Relaxed surfaces of CsFeTe2 (I-4m2)

Miller indices refer to the conventional cell with roughly a = 4.3 Å, c = 15.1 Å. A slab's termination, or an adsorbate's site, needn't be the most stable one. Unless it was free, the lattice is the bulk crystal's, which may come from another functional.

A (114) slab (6 Cs, 6 Fe and 12 Te atoms), relaxed in r2SCAN+rVV10 with the first 8 atoms held:
24
Lattice="6.0729 0 0 -3.0364 9.7299 0 0 0 29.726" pbc="T T F"
Cs 0 4.054 12.933
Te 0 0.297 13.817
Fe 1.518 7.973 14.119
Te 3.036 5.919 14.421
Cs 3.036 2.162 15.305
Te 0 8.135 16.189
Fe -1.518 6.081 16.491
Te 0 4.027 16.793
Cs 0.118 8.007 8.156
Te -0.214 4.273 8.939
Te -2.897 9.569 9.571
Fe 5.066 2.116 9.884
Cs 2.916 5.83 10.552
Te 3.007 2.153 11.458
Fe 1.531 0.09 11.734
Te 0.005 7.786 12.076
Cs -0.052 0.19 17.56
Fe 1.605 4.25 18.841
Te 3.265 6.258 18.767
Te 2.886 2.031 18.915
Fe 4.715 4.033 19.123
Cs 0.173 8.129 20.142
Te 4.836 2.281 21.096
Te 0.456 4.579 21.083

A (001) slab (4 Cs, 4 Fe and 8 Te atoms), relaxed in r2SCAN+rVV10:
16
Lattice="6.0677 0 0 0 6.0729 0 0 0 31.5923" pbc="T T F"
Cs 3.032 3.036 8.549
Te 3.034 0 10.562
Te 6.067 3.037 10.563
Fe 4.564 1.504 11.983
Fe 1.503 4.569 11.984
Te 0 0 13.419
Te 3.033 3.036 13.392
Cs 3.034 0 15.796
Cs 0 3.036 15.796
Te 0.001 0 18.201
Te 3.034 3.037 18.174
Fe 1.531 1.533 19.609
Fe 4.537 4.54 19.609
Te 3.035 0.001 21.029
Te 0 3.036 21.031
Cs 0.001 6.072 23.044

A (103) slab (8 Cs, 8 Fe and 16 Te atoms, net moment 0.5 μB), relaxed in r2SCAN+rVV10 with the first 8 atoms held:
32
Lattice="8.5847 0 0 2.1407 9.9653 0 0 0 29.4847" pbc="T T F"
Fe 4.298 4.548 14.742
Fe 8.59 4.548 14.742
Te 4.3 2.08 15.465
Te 8.592 2.08 15.465
Cs 4.296 8.838 15.561
Cs 8.588 8.838 15.561
Te 2.152 5.63 15.658
Te 6.444 5.63 15.658
Te 3.638 0.074 8.385
Cs 1.777 3.577 8.785
Te 9.144 7.164 8.907
Te 3.925 7.988 8.922
Cs 6.191 4.921 8.984
Te 7.247 1.239 9.069
Fe 7.871 9.273 9.631
Fe 8.812 7.134 11.422
Fe 4.226 7.333 11.422
Te 6.652 8.438 11.986
Cs 2.129 1.458 12.057
Te 8.625 4.712 12.191
Te 4.223 4.818 12.175
Cs 6.431 1.739 12.531
Te 2.165 8.388 12.547
Fe 4.293 1.635 17.885
Fe 8.595 1.513 18.053
Te 2.141 9.083 18.674
Cs 8.616 5.793 18.827
Cs 4.28 5.859 18.827
Te 6.457 9.135 18.82
Te 2.219 2.586 19.278
Te 6.381 2.601 19.251
Fe 4.312 1.251 20.267

A (105) slab (10 Cs, 10 Fe and 20 Te atoms, net moment 0.1 μB), relaxed in r2SCAN+rVV10 with the first 16 atoms held:
40
Lattice="8.5847 0 0 -2.1553 13.1531 0 0 0 28.7908" pbc="T T F"
Te 2.141 12.67 12.449
Te 6.433 12.67 12.449
Cs 2.148 2.648 13.154
Cs 6.44 2.648 13.154
Fe -0.002 8.349 13.775
Fe 4.291 8.349 13.775
Te 0 5.778 13.86
Te 4.292 5.778 13.86
Te 2.144 9.168 14.931
Te 6.437 9.168 14.931
Cs -0.004 12.299 15.636
Cs 4.289 12.299 15.636
Te 0.004 2.276 16.342
Te 4.296 2.276 16.342
Fe 0.002 4.847 16.257
Fe 4.294 4.847 16.257
Cs 6.433 9.84 8.272
Te 0.194 12.539 8.863
Te 4.086 12.538 8.86
Fe 2.154 1.82 9.483
Fe 6.431 1.819 9.481
Te 0 3.205 9.765
Te 4.293 3.235 9.778
Cs 2.14 6.209 10.667
Cs 6.442 6.143 10.789
Fe 0.005 11.824 11.285
Fe 4.277 11.823 11.282
Te 0.009 9.228 11.383
Te 4.278 9.227 11.38
Te 2.173 5.562 17.526
Te 6.436 5.637 17.479
Cs 0.016 8.54 17.963
Cs 4.279 8.798 17.983
Fe 0.091 1.308 18.718
Fe 4.003 1.282 18.697
Te -1.511 11.909 19.02
Te 1.322 11.903 19.088
Te 6.335 1.122 19.775
Te 2.047 2.374 19.951
Cs 4.91 4.499 20.606
